Relaxed structures from a DFT study of a neutral Ge atom on Si's site in clean Si(001)-2×1, calculated in a cell of four dimers

They can include metastable forms, forms that only their symmetry keeps from distorting, and reference structures, such as a clean host or a free molecule. Many lattices were held, and may come from another functional. Learned potentials proposed many of the starting structures, and made any amorphous part.

A slab (1 Ge, 16 H and 111 Si atoms), relaxed in r2SCAN+rVV10 with the first 32 atoms held:
128
Lattice="10.8716 0 0 0 10.8716 0 0 0 32.5" pbc="T T F"
H 3.276 0.558 6
H 8.711 0.558 6
H 4.878 2.16 6
H 10.314 2.16 6
H 0.558 3.276 6
H 5.994 3.276 6
H 2.16 4.878 6
H 7.596 4.878 6
H 3.276 5.994 6
H 8.711 5.994 6
H 4.878 7.596 6
H 10.314 7.596 6
H 0.558 8.711 6
H 5.994 8.711 6
H 2.16 10.314 6
H 7.596 10.314 6
Si 4.077 1.359 6.968
Si 9.513 1.359 6.968
Si 1.359 4.077 6.968
Si 6.795 4.077 6.968
Si 4.077 6.795 6.968
Si 9.513 6.795 6.968
Si 1.359 9.513 6.968
Si 6.795 9.513 6.968
Si 0 0 8.327
Si 5.436 0 8.327
Si 2.718 2.718 8.327
Si 8.154 2.718 8.327
Si 0 5.436 8.327
Si 5.436 5.436 8.327
Si 2.718 8.154 8.327
Si 8.154 8.154 8.327
Si 1.36 1.359 9.679
Si 6.795 1.359 9.686
Si 4.077 4.077 9.686
Si 9.513 4.076 9.679
Si 1.359 6.795 9.686
Si 6.795 6.795 9.679
Si 4.077 9.512 9.679
Si 9.512 9.513 9.686
Si 2.718 -0.001 11.032
Si 8.153 0 11.045
Si 0 2.717 11.032
Si 5.435 2.718 11.045
Si 2.717 5.436 11.045
Si 8.153 5.435 11.032
Si 0 8.153 11.045
Si 5.436 8.153 11.032
Si 4.071 1.352 12.395
Si 9.518 1.364 12.395
Si 1.354 4.07 12.395
Si 6.801 4.081 12.395
Si 4.082 6.8 12.395
Si 9.507 6.788 12.395
Si 1.365 9.517 12.395
Si 6.79 9.506 12.395
Si 0.006 0.005 13.752
Si 2.707 2.705 13.752
Si 8.164 2.727 13.752
Si 5.441 5.441 13.752
Si 10.865 5.428 13.752
Si 8.143 8.141 13.752
Si 2.728 8.163 13.752
Si 5.429 10.864 13.753
Si 1.356 1.355 15.136
Si 6.798 1.36 15.083
Si 4.073 4.071 15.083
Si 9.515 4.078 15.135
Si 1.363 6.796 15.083
Si 6.792 6.79 15.134
Si 4.079 9.514 15.136
Si 9.51 9.507 15.084
Si 5.435 2.715 16.429
Si 2.717 5.433 16.429
Si 0 8.151 16.43
Si 8.153 10.869 16.43
Si -0.001 2.716 16.503
Si 8.152 5.433 16.502
Si 5.435 8.151 16.502
Si 2.717 10.869 16.504
Si 9.485 1.329 17.824
Si 4.104 1.383 17.823
Si 6.767 4.047 17.823
Si 1.386 4.102 17.823
Si 4.05 6.764 17.823
Si 9.539 6.818 17.823
Si 1.333 9.481 17.824
Si 6.823 9.535 17.822
Si 5.458 0.016 19.178
Si 8.094 2.657 19.179
Si 2.777 2.774 19.179
Si 5.413 5.41 19.182
Si 0.02 5.455 19.181
Si 2.66 8.09 19.181
Si 8.211 8.207 19.18
Si 10.848 10.844 19.181
Si 1.382 1.377 20.413
Si 9.488 4.052 20.42
Si 6.817 6.813 20.42
Si 4.056 9.484 20.419
Si 6.774 1.33 20.647
Si 1.336 6.768 20.65
Si 4.098 4.096 20.653
Si 9.536 9.526 20.651
Si 0 2.711 21.744
Si 2.717 10.868 21.744
Si 8.153 5.433 21.753
Si 5.438 8.15 21.753
Si 5.435 2.707 22.048
Si 8.151 10.863 22.048
Si 2.713 5.43 22.053
Si 0 8.146 22.053
Si 3.923 1.348 23.287
Si 9.519 1.498 23.282
Si 1.353 3.917 23.288
Si 6.966 4.048 23.278
Si 9.36 6.792 23.298
Si 4.054 6.964 23.28
Si 6.802 9.351 23.298
Si 1.51 9.513 23.285
Si 0.702 0.696 24.019
Si 10.164 4.726 24.017
Si 4.742 10.165 24.023
Ge 6.121 6.115 24.11
Si 2.272 2.266 24.739
Si 8.606 3.144 24.732
Si 3.159 8.608 24.738
Si 7.755 7.746 24.783

A slab (1 Ge, 16 H and 111 Si atoms), relaxed in r2SCAN+rVV10 with the first 32 atoms held:
128
Lattice="10.8716 0 0 0 10.8716 0 0 0 32.5" pbc="T T F"
H 3.276 0.558 6
H 8.711 0.558 6
H 4.878 2.16 6
H 10.314 2.16 6
H 0.558 3.276 6
H 5.994 3.276 6
H 2.16 4.878 6
H 7.596 4.878 6
H 3.276 5.994 6
H 8.711 5.994 6
H 4.878 7.596 6
H 10.314 7.596 6
H 0.558 8.711 6
H 5.994 8.711 6
H 2.16 10.314 6
H 7.596 10.314 6
Si 4.077 1.359 6.968
Si 9.513 1.359 6.968
Si 1.359 4.077 6.968
Si 6.795 4.077 6.968
Si 4.077 6.795 6.968
Si 9.513 6.795 6.968
Si 1.359 9.513 6.968
Si 6.795 9.513 6.968
Si 0 0 8.327
Si 5.436 0 8.327
Si 2.718 2.718 8.327
Si 8.154 2.718 8.327
Si 0 5.436 8.327
Si 5.436 5.436 8.327
Si 2.718 8.154 8.327
Si 8.154 8.154 8.327
Si 1.359 1.359 9.678
Si 6.795 1.36 9.686
Si 4.076 4.077 9.686
Si 9.513 4.077 9.679
Si 1.359 6.795 9.686
Si 6.795 6.795 9.679
Si 4.077 9.513 9.679
Si 9.512 9.513 9.686
Si 2.718 0 11.032
Si 8.153 0.001 11.045
Si 0 2.718 11.032
Si 5.435 2.718 11.045
Si 2.717 5.436 11.045
Si 8.153 5.436 11.032
Si 0 8.155 11.045
Si 5.436 8.153 11.032
Si 4.071 1.354 12.395
Si 9.518 1.365 12.395
Si 1.354 4.07 12.395
Si 6.8 4.082 12.395
Si 4.082 6.8 12.395
Si 9.507 6.79 12.394
Si 1.365 9.518 12.395
Si 6.79 9.506 12.395
Si 10.859 5.424 13.75
Si 5.424 10.86 13.75
Si 0.012 0.012 13.751
Si 2.712 2.712 13.753
Si 8.159 2.724 13.752
Si 5.446 5.447 13.752
Si 8.149 8.149 13.754
Si 2.724 8.16 13.752
Si 1.362 1.362 15.136
Si 6.79 1.355 15.081
Si 4.08 4.08 15.085
Si 9.51 4.074 15.134
Si 1.355 6.79 15.081
Si 6.798 6.798 15.134
Si 4.074 9.509 15.134
Si 9.518 9.518 15.084
Si 8.154 0.003 16.429
Si 5.436 2.715 16.43
Si 2.715 5.436 16.43
Si 0.002 8.153 16.429
Si 2.719 0 16.503
Si 0 2.719 16.502
Si 8.153 5.436 16.501
Si 5.436 8.153 16.501
Si 9.484 1.337 17.825
Si 4.104 1.384 17.825
Si 6.768 4.049 17.821
Si 1.384 4.104 17.825
Si 4.049 6.767 17.821
Si 9.539 6.821 17.82
Si 1.336 9.484 17.824
Si 6.823 9.539 17.82
Si 5.494 0.051 19.179
Si 2.743 2.743 19.18
Si 8.129 2.7 19.184
Si 5.376 5.376 19.175
Si 0.052 5.493 19.18
Si 2.699 8.128 19.184
Si 8.178 8.177 19.177
Si 10.816 10.815 19.173
Si 1.336 1.339 20.411
Si 9.524 4.109 20.429
Si 6.771 6.774 20.409
Si 4.105 9.528 20.427
Si 6.814 1.379 20.646
Si 1.38 6.812 20.647
Si 9.495 9.492 20.643
Si 4.057 4.057 20.652
Si 2.716 0.002 21.742
Si 10.869 2.718 21.744
Si 8.134 5.445 21.759
Si 5.44 8.138 21.758
Si 8.159 0.002 22.04
Si 5.439 2.717 22.048
Si 0.004 8.156 22.042
Si 2.718 5.437 22.051
Si 4.073 1.208 23.283
Si 9.668 1.357 23.285
Si 1.209 4.069 23.284
Si 6.792 4.221 23.299
Si 9.511 6.658 23.286
Si 4.225 6.79 23.301
Si 6.662 9.506 23.282
Si 1.364 9.664 23.283
Si 2.016 2.011 24.027
Si 8.85 3.412 24.009
Si 3.422 8.85 24.007
Si 7.474 7.469 24.054
Si 0.444 0.438 24.737
Si 10.419 4.986 24.721
Si 4.995 10.419 24.72
Ge 5.853 5.848 24.898

A slab (1 Ge, 16 H and 111 Si atoms), relaxed in r2SCAN+rVV10 with the first 32 atoms held:
128
Lattice="10.8716 0 0 0 10.8716 0 0 0 32.5" pbc="T T F"
H 3.276 0.558 6
H 8.711 0.558 6
H 4.878 2.16 6
H 10.314 2.16 6
H 0.558 3.276 6
H 5.994 3.276 6
H 2.16 4.878 6
H 7.596 4.878 6
H 3.276 5.994 6
H 8.711 5.994 6
H 4.878 7.596 6
H 10.314 7.596 6
H 0.558 8.711 6
H 5.994 8.711 6
H 2.16 10.314 6
H 7.596 10.314 6
Si 4.077 1.359 6.968
Si 9.513 1.359 6.968
Si 1.359 4.077 6.968
Si 6.795 4.077 6.968
Si 4.077 6.795 6.968
Si 9.513 6.795 6.968
Si 1.359 9.513 6.968
Si 6.795 9.513 6.968
Si 0 0 8.327
Si 5.436 0 8.327
Si 2.718 2.718 8.327
Si 8.154 2.718 8.327
Si 0 5.436 8.327
Si 5.436 5.436 8.327
Si 2.718 8.154 8.327
Si 8.154 8.154 8.327
Si 1.359 1.359 9.679
Si 6.795 1.359 9.686
Si 4.076 4.077 9.686
Si 9.512 4.076 9.679
Si 1.359 6.795 9.686
Si 6.795 6.795 9.679
Si 4.077 9.512 9.679
Si 9.512 9.513 9.686
Si 2.718 0 11.032
Si 8.153 0 11.046
Si 0 2.718 11.032
Si 5.435 2.718 11.045
Si 2.718 5.436 11.045
Si 8.154 5.436 11.032
Si 0 8.154 11.045
Si 5.436 8.154 11.032
Si 4.071 1.353 12.395
Si 9.518 1.365 12.395
Si 1.354 4.071 12.395
Si 6.8 4.082 12.394
Si 4.083 6.801 12.395
Si 9.507 6.789 12.395
Si 1.365 9.518 12.395
Si 6.789 9.507 12.395
Si 0.007 0.006 13.752
Si 2.708 2.707 13.752
Si 8.165 2.73 13.751
Si 5.443 5.442 13.751
Si 10.866 5.43 13.753
Si 8.144 8.143 13.752
Si 2.729 8.165 13.751
Si 5.43 10.865 13.753
Si 1.357 1.356 15.135
Si 6.799 1.363 15.082
Si 4.075 4.073 15.082
Si 9.515 4.08 15.134
Si 1.363 6.799 15.083
Si 6.794 6.792 15.134
Si 4.079 9.515 15.135
Si 9.51 9.509 15.084
Si 8.154 0.001 16.428
Si 5.438 2.719 16.429
Si 2.719 5.435 16.428
Si 0.001 8.154 16.43
Si 2.718 0 16.503
Si 10.87 2.717 16.501
Si 8.156 5.437 16.504
Si 5.436 8.152 16.501
Si 9.484 1.332 17.824
Si 4.106 1.387 17.822
Si 1.385 4.104 17.819
Si 6.77 4.05 17.823
Si 4.051 6.765 17.823
Si 9.542 6.823 17.826
Si 1.333 9.486 17.825
Si 6.823 9.538 17.82
Si 5.459 0.02 19.177
Si 8.096 2.661 19.181
Si 2.774 2.778 19.174
Si 5.417 5.414 19.182
Si 0.025 5.457 19.182
Si 2.661 8.092 19.178
Si 8.214 8.216 19.179
Si 10.848 10.85 19.181
Si 1.38 1.385 20.414
Si 9.491 4.055 20.42
Si 6.82 6.821 20.418
Si 4.056 9.488 20.413
Si 6.774 1.333 20.647
Si 4.095 4.099 20.645
Si 1.341 6.772 20.653
Si 9.535 9.536 20.655
Si 8.164 5.448 21.745
Si 5.439 8.159 21.749
Si 2.712 10.866 21.738
Si 0.004 2.722 21.751
Si 5.408 2.692 22.033
Si 8.157 0.006 22.056
Si 2.726 5.438 22.054
Si 0.002 8.152 22.054
Si 3.914 1.341 23.284
Si 9.525 1.513 23.298
Si 1.372 3.923 23.293
Ge 6.922 4.064 23.324
Si 9.366 6.789 23.292
Si 4.077 6.96 23.293
Si 6.8 9.362 23.294
Si 1.512 9.514 23.286
Si 0.709 0.7 24.019
Si 10.191 4.732 24.028
Si 4.736 10.162 24.025
Si 6.133 6.175 24.05
Si 2.28 2.267 24.746
Si 3.156 8.601 24.746
Si 8.643 3.152 24.787
Si 7.729 7.726 24.753

A slab (1 Ge, 16 H and 111 Si atoms), relaxed in r2SCAN+rVV10 with the first 32 atoms held:
128
Lattice="10.8716 0 0 0 10.8716 0 0 0 32.5" pbc="T T F"
H 3.276 0.558 6
H 8.711 0.558 6
H 4.878 2.16 6
H 10.314 2.16 6
H 0.558 3.276 6
H 5.994 3.276 6
H 2.16 4.878 6
H 7.596 4.878 6
H 3.276 5.994 6
H 8.711 5.994 6
H 4.878 7.596 6
H 10.314 7.596 6
H 0.558 8.711 6
H 5.994 8.711 6
H 2.16 10.314 6
H 7.596 10.314 6
Si 4.077 1.359 6.968
Si 9.513 1.359 6.968
Si 1.359 4.077 6.968
Si 6.795 4.077 6.968
Si 4.077 6.795 6.968
Si 9.513 6.795 6.968
Si 1.359 9.513 6.968
Si 6.795 9.513 6.968
Si 0 0 8.327
Si 5.436 0 8.327
Si 2.718 2.718 8.327
Si 8.154 2.718 8.327
Si 0 5.436 8.327
Si 5.436 5.436 8.327
Si 2.718 8.154 8.327
Si 8.154 8.154 8.327
Si 1.36 1.359 9.679
Si 6.795 1.359 9.686
Si 4.077 4.077 9.686
Si 9.513 4.076 9.679
Si 1.359 6.795 9.686
Si 6.796 6.795 9.679
Si 4.077 9.512 9.679
Si 9.513 9.513 9.686
Si 2.719 -0.001 11.032
Si 8.154 0 11.045
Si 0.001 2.717 11.032
Si 5.436 2.718 11.045
Si 2.718 5.436 11.045
Si 8.154 5.435 11.032
Si 0 8.154 11.045
Si 5.436 8.153 11.032
Si 4.072 1.354 12.395
Si 9.519 1.364 12.395
Si 1.354 4.071 12.395
Si 6.801 4.082 12.395
Si 4.083 6.8 12.395
Si 9.507 6.789 12.395
Si 1.365 9.518 12.395
Si 6.79 9.507 12.395
Si 0.007 0.006 13.753
Si 2.708 2.707 13.752
Si 8.165 2.728 13.752
Si 5.442 5.441 13.752
Si 10.865 5.43 13.752
Si 8.143 8.142 13.752
Si 2.729 8.164 13.752
Si 5.43 10.866 13.752
Si 1.358 1.356 15.135
Si 6.799 1.362 15.083
Si 4.073 4.073 15.083
Si 9.515 4.079 15.134
Si 1.363 6.798 15.084
Si 6.793 6.791 15.135
Si 4.079 9.516 15.134
Si 9.51 9.509 15.083
Si 8.154 -0.001 16.43
Si 5.436 2.718 16.429
Si 2.718 5.435 16.43
Si 0 8.153 16.43
Si 2.718 0 16.504
Si 0 2.718 16.501
Si 8.154 5.435 16.504
Si 5.436 8.153 16.5
Si 9.488 1.332 17.822
Si 4.105 1.386 17.823
Si 6.767 4.049 17.823
Si 1.384 4.104 17.822
Si 4.05 6.77 17.822
Si 9.541 6.822 17.824
Si 1.331 9.485 17.824
Si 6.822 9.537 17.822
Si 5.457 0.018 19.179
Si 8.098 2.659 19.177
Si 2.775 2.776 19.177
Si 5.415 5.417 19.179
Si 0.022 5.458 19.183
Si 2.658 8.095 19.18
Si 8.214 8.212 19.181
Si 10.85 10.85 19.183
Si 1.384 1.381 20.419
Si 9.488 4.055 20.419
Si 6.819 6.818 20.419
Si 4.052 9.49 20.419
Si 6.788 1.321 20.638
Si 4.084 4.114 20.639
Si 1.336 6.774 20.655
Si 9.536 9.533 20.654
Si 0 2.718 21.746
Si 5.435 8.153 21.745
Si 8.159 5.442 21.754
Si 2.713 10.866 21.754
Ge 5.436 2.718 22.078
Si 2.716 5.437 22.053
Si 0 8.154 22.055
Si 8.156 10.87 22.053
Si 3.89 1.338 23.326
Si 9.519 1.512 23.288
Si 1.354 3.922 23.288
Si 6.983 4.096 23.326
Si 9.359 6.802 23.297
Si 4.091 6.94 23.288
Si 6.782 9.366 23.287
Si 1.514 9.504 23.297
Si 0.699 0.691 24.029
Si 10.175 4.744 24.029
Si 6.154 6.148 24.041
Si 4.719 10.157 24.041
Si 7.713 7.731 24.747
Si 3.159 8.575 24.747
Si 2.246 2.273 24.763
Si 8.627 3.161 24.763

A slab (1 Ge, 16 H and 111 Si atoms), relaxed in r2SCAN+rVV10 with the first 32 atoms held:
128
Lattice="10.8716 0 0 0 10.8716 0 0 0 32.5" pbc="T T F"
H 3.276 0.558 6
H 8.711 0.558 6
H 4.878 2.16 6
H 10.314 2.16 6
H 0.558 3.276 6
H 5.994 3.276 6
H 2.16 4.878 6
H 7.596 4.878 6
H 3.276 5.994 6
H 8.711 5.994 6
H 4.878 7.596 6
H 10.314 7.596 6
H 0.558 8.711 6
H 5.994 8.711 6
H 2.16 10.314 6
H 7.596 10.314 6
Si 4.077 1.359 6.968
Si 9.513 1.359 6.968
Si 1.359 4.077 6.968
Si 6.795 4.077 6.968
Si 4.077 6.795 6.968
Si 9.513 6.795 6.968
Si 1.359 9.513 6.968
Si 6.795 9.513 6.968
Si 0 0 8.327
Si 5.436 0 8.327
Si 2.718 2.718 8.327
Si 8.154 2.718 8.327
Si 0 5.436 8.327
Si 5.436 5.436 8.327
Si 2.718 8.154 8.327
Si 8.154 8.154 8.327
Si 1.359 1.359 9.678
Si 6.795 1.359 9.686
Si 4.077 4.077 9.686
Si 9.513 4.076 9.678
Si 1.359 6.795 9.686
Si 6.795 6.795 9.678
Si 4.077 9.512 9.678
Si 9.512 9.513 9.686
Si 2.718 0 11.031
Si 8.153 0 11.045
Si 0 2.717 11.032
Si 5.436 2.718 11.046
Si 2.718 5.436 11.046
Si 8.154 5.436 11.03
Si 0 8.154 11.046
Si 5.436 8.154 11.031
Si 4.071 1.353 12.394
Si 9.519 1.364 12.395
Si 1.353 4.071 12.395
Si 6.801 4.084 12.394
Si 4.083 6.801 12.395
Si 9.506 6.788 12.394
Si 1.365 9.518 12.395
Si 6.789 9.507 12.395
Si 0.007 0.006 13.752
Si 2.707 2.706 13.752
Si 8.166 2.73 13.751
Si 5.443 5.443 13.752
Si 10.864 5.428 13.751
Si 8.142 8.141 13.75
Si 2.729 8.165 13.752
Si 5.429 10.865 13.752
Si 1.356 1.356 15.136
Si 6.798 1.365 15.08
Si 4.074 4.074 15.08
Si 9.516 4.078 15.137
Si 1.361 6.798 15.08
Si 6.792 6.793 15.137
Si 4.079 9.515 15.136
Si 9.509 9.507 15.08
Si 8.153 0 16.421
Si 5.436 2.72 16.428
Si 2.717 5.435 16.424
Si 0 8.153 16.428
Si 2.718 0 16.504
Si 0 2.716 16.506
Si 8.154 5.436 16.504
Si 5.435 8.154 16.506
Si 9.484 1.324 17.819
Si 4.106 1.387 17.822
Si 1.391 4.104 17.822
Si 6.767 4.05 17.824
Si 4.044 6.766 17.821
Si 9.541 6.821 17.823
Si 1.33 9.484 17.823
Si 6.823 9.547 17.82
Si 5.459 0.026 19.182
Si 8.091 2.65 19.173
Si 2.781 2.776 19.181
Si 5.408 5.413 19.179
Si 0.027 5.458 19.18
Si 2.655 8.094 19.181
Si 8.217 8.221 19.173
Si 10.848 10.845 19.182
Si 1.384 1.378 20.413
Si 9.509 4.025 20.393
Si 6.793 6.849 20.392
Si 4.049 9.496 20.413
Si 6.773 1.338 20.658
Si 4.101 4.098 20.658
Si 1.335 6.773 20.659
Si 9.536 9.531 20.659
Si 2.716 0.001 21.746
Si 0.007 2.709 21.744
Ge 8.151 5.438 21.741
Si 5.427 8.167 21.744
Si 8.154 -0.001 22.055
Si 5.435 2.716 22.066
Si 2.718 5.435 22.055
Si 0.002 8.154 22.068
Si 3.914 1.358 23.292
Si 9.525 1.505 23.289
Si 1.344 3.929 23.285
Si 6.94 4.05 23.343
Si 9.37 6.816 23.344
Si 4.095 6.94 23.283
Si 6.788 9.363 23.291
Si 1.524 9.509 23.295
Si 0.713 0.696 24.023
Si 10.164 4.745 24.045
Si 6.146 6.121 24.043
Si 4.731 10.173 24.024
Si 2.266 2.281 24.743
Si 3.176 8.589 24.742
Si 8.617 3.145 24.762
Si 7.693 7.722 24.765

A slab (1 Ge, 16 H and 111 Si atoms), relaxed in r2SCAN+rVV10 with the first 32 atoms held:
128
Lattice="10.8716 0 0 0 10.8716 0 0 0 32.5" pbc="T T F"
H 3.276 0.558 6
H 8.711 0.558 6
H 4.878 2.16 6
H 10.314 2.16 6
H 0.558 3.276 6
H 5.994 3.276 6
H 2.16 4.878 6
H 7.596 4.878 6
H 3.276 5.994 6
H 8.711 5.994 6
H 4.878 7.596 6
H 10.314 7.596 6
H 0.558 8.711 6
H 5.994 8.711 6
H 2.16 10.314 6
H 7.596 10.314 6
Si 4.077 1.359 6.968
Si 9.513 1.359 6.968
Si 1.359 4.077 6.968
Si 6.795 4.077 6.968
Si 4.077 6.795 6.968
Si 9.513 6.795 6.968
Si 1.359 9.513 6.968
Si 6.795 9.513 6.968
Si 0 0 8.327
Si 5.436 0 8.327
Si 2.718 2.718 8.327
Si 8.154 2.718 8.327
Si 0 5.436 8.327
Si 5.436 5.436 8.327
Si 2.718 8.154 8.327
Si 8.154 8.154 8.327
Si 1.36 1.359 9.679
Si 6.795 1.359 9.686
Si 4.077 4.077 9.685
Si 9.513 4.076 9.679
Si 1.359 6.795 9.686
Si 6.796 6.794 9.679
Si 4.077 9.512 9.679
Si 9.513 9.513 9.686
Si 2.718 -0.001 11.032
Si 8.154 0 11.045
Si 0.001 2.717 11.032
Si 5.435 2.719 11.044
Si 2.718 5.435 11.044
Si 8.154 5.435 11.032
Si 0 8.154 11.045
Si 5.437 8.153 11.032
Si 4.071 1.354 12.393
Si 9.519 1.364 12.395
Si 1.355 4.07 12.394
Si 6.8 4.082 12.394
Si 4.083 6.799 12.394
Si 9.508 6.789 12.395
Si 1.365 9.518 12.395
Si 6.79 9.507 12.395
Si 8.164 2.728 13.75
Si 10.867 5.429 13.75
Si 5.43 10.867 13.75
Si 0.006 0.006 13.753
Si 2.707 2.706 13.752
Si 5.443 5.442 13.752
Si 8.143 8.142 13.752
Si 2.729 8.163 13.75
Si 1.356 1.356 15.136
Si 6.799 1.362 15.083
Si 4.074 4.073 15.082
Si 9.516 4.079 15.129
Si 1.363 6.798 15.082
Si 6.793 6.793 15.135
Si 4.08 9.515 15.129
Si 9.51 9.508 15.084
Si 8.154 -0.001 16.43
Si 5.436 2.718 16.428
Si 2.718 5.435 16.428
Si 0.001 8.153 16.43
Si 10.867 2.718 16.5
Si 8.159 5.436 16.499
Si 5.437 8.159 16.499
Si 2.718 10.866 16.5
Si 9.484 1.331 17.824
Si 4.105 1.38 17.817
Si 6.774 4.049 17.816
Si 1.38 4.105 17.817
Si 4.049 6.774 17.816
Si 9.541 6.822 17.825
Si 1.332 9.484 17.825
Si 6.823 9.54 17.825
Si 5.458 0.021 19.183
Si 8.093 2.658 19.18
Si 2.758 2.758 19.157
Si 5.434 5.434 19.157
Si 0.022 5.457 19.184
Si 2.658 8.093 19.181
Si 8.216 8.215 19.182
Si 10.847 10.847 19.183
Si 1.378 1.377 20.418
Si 9.489 4.051 20.418
Si 6.823 6.822 20.419
Si 4.053 9.488 20.418
Si 6.777 1.332 20.656
Ge 4.1 4.101 20.651
Si 1.333 6.776 20.656
Si 9.536 9.534 20.655
Si 2.719 0 21.749
Si 0.001 2.719 21.749
Si 8.153 5.432 21.748
Si 5.433 8.152 21.749
Si 5.455 2.698 22.078
Si 2.698 5.455 22.079
Si 10.87 8.156 22.057
Si 8.157 10.869 22.056
Si 3.924 1.35 23.299
Si 9.516 1.514 23.294
Si 1.351 3.924 23.3
Si 6.955 4.076 23.3
Si 9.358 6.788 23.292
Si 4.077 6.955 23.302
Si 6.79 9.358 23.291
Si 1.516 9.515 23.294
Si 0.703 0.702 24.026
Si 10.164 4.729 24.034
Si 6.136 6.135 24.027
Si 4.733 10.165 24.035
Si 2.271 2.271 24.748
Si 7.705 7.705 24.739
Si 8.599 3.158 24.756
Si 3.162 8.601 24.757

A slab (1 Ge, 16 H and 111 Si atoms), relaxed in r2SCAN+rVV10 with the first 32 atoms held:
128
Lattice="10.8716 0 0 0 10.8716 0 0 0 32.5" pbc="T T F"
H 3.276 0.558 6
H 8.711 0.558 6
H 4.878 2.16 6
H 10.314 2.16 6
H 0.558 3.276 6
H 5.994 3.276 6
H 2.16 4.878 6
H 7.596 4.878 6
H 3.276 5.994 6
H 8.711 5.994 6
H 4.878 7.596 6
H 10.314 7.596 6
H 0.558 8.711 6
H 5.994 8.711 6
H 2.16 10.314 6
H 7.596 10.314 6
Si 4.077 1.359 6.968
Si 9.513 1.359 6.968
Si 1.359 4.077 6.968
Si 6.795 4.077 6.968
Si 4.077 6.795 6.968
Si 9.513 6.795 6.968
Si 1.359 9.513 6.968
Si 6.795 9.513 6.968
Si 0 0 8.327
Si 5.436 0 8.327
Si 2.718 2.718 8.327
Si 8.154 2.718 8.327
Si 0 5.436 8.327
Si 5.436 5.436 8.327
Si 2.718 8.154 8.327
Si 8.154 8.154 8.327
Si 1.359 1.359 9.678
Si 6.795 1.359 9.686
Si 4.077 4.077 9.686
Si 9.512 4.076 9.679
Si 1.359 6.795 9.686
Si 6.795 6.795 9.678
Si 4.077 9.512 9.678
Si 9.513 9.513 9.686
Si 2.718 0 11.031
Si 8.154 0 11.046
Si 0 2.718 11.031
Si 5.436 2.718 11.046
Si 2.718 5.436 11.046
Si 8.153 5.436 11.031
Si 0 8.154 11.046
Si 5.437 8.153 11.031
Si 4.07 1.353 12.395
Si 9.519 1.365 12.395
Si 1.353 4.071 12.395
Si 6.801 4.083 12.394
Si 4.084 6.801 12.394
Si 9.506 6.789 12.394
Si 1.365 9.519 12.395
Si 6.789 9.506 12.394
Si 0.007 0.007 13.752
Si 2.707 2.706 13.752
Si 8.166 2.731 13.75
Si 5.442 5.442 13.753
Si 10.863 5.429 13.75
Si 8.143 8.142 13.752
Si 2.731 8.165 13.75
Si 5.429 10.863 13.751
Si 1.357 1.357 15.137
Si 6.798 1.363 15.076
Si 4.073 4.073 15.083
Si 9.515 4.08 15.137
Si 1.363 6.798 15.076
Si 6.792 6.792 15.136
Si 4.08 9.515 15.137
Si 9.51 9.509 15.082
Si 8.153 0.004 16.423
Si 5.437 2.714 16.425
Si 2.714 5.436 16.425
Si 0.005 8.153 16.423
Si 2.719 0 16.505
Si 0 2.718 16.505
Si 8.153 5.437 16.506
Si 5.437 8.153 16.505
Si 9.483 1.332 17.823
Si 4.106 1.386 17.824
Si 6.766 4.045 17.821
Si 1.386 4.106 17.824
Si 4.044 6.766 17.82
Si 9.548 6.823 17.818
Si 1.332 9.483 17.823
Si 6.823 9.547 17.818
Si 5.459 0.021 19.184
Si 8.093 2.658 19.181
Si 2.776 2.776 19.178
Si 5.394 5.395 19.168
Si 0.022 5.459 19.184
Si 2.658 8.093 19.181
Si 8.236 8.235 19.159
Si 10.849 10.85 19.179
Si 1.38 1.381 20.41
Si 9.493 4.048 20.418
Ge 6.822 6.823 20.419
Si 4.048 9.493 20.418
Si 6.773 1.336 20.656
Si 4.093 4.094 20.656
Si 1.337 6.772 20.656
Si 9.54 9.538 20.654
Si 2.712 0.004 21.742
Si 0.004 2.713 21.742
Si 8.174 5.415 21.776
Si 5.414 8.175 21.777
Si 8.155 -0.001 22.057
Si 5.436 2.716 22.056
Si 2.717 5.436 22.058
Si 0.001 8.153 22.058
Si 3.92 1.353 23.285
Si 9.519 1.513 23.29
Si 1.354 3.918 23.286
Si 6.947 4.071 23.304
Si 9.367 6.793 23.309
Si 4.074 6.946 23.305
Si 6.798 9.364 23.31
Si 1.516 9.517 23.29
Si 0.707 0.705 24.022
Si 10.171 4.733 24.031
Si 6.134 6.132 24.032
Si 4.739 10.172 24.032
Si 2.276 2.274 24.744
Si 7.704 7.701 24.75
Si 8.604 3.157 24.751
Si 3.162 8.606 24.752
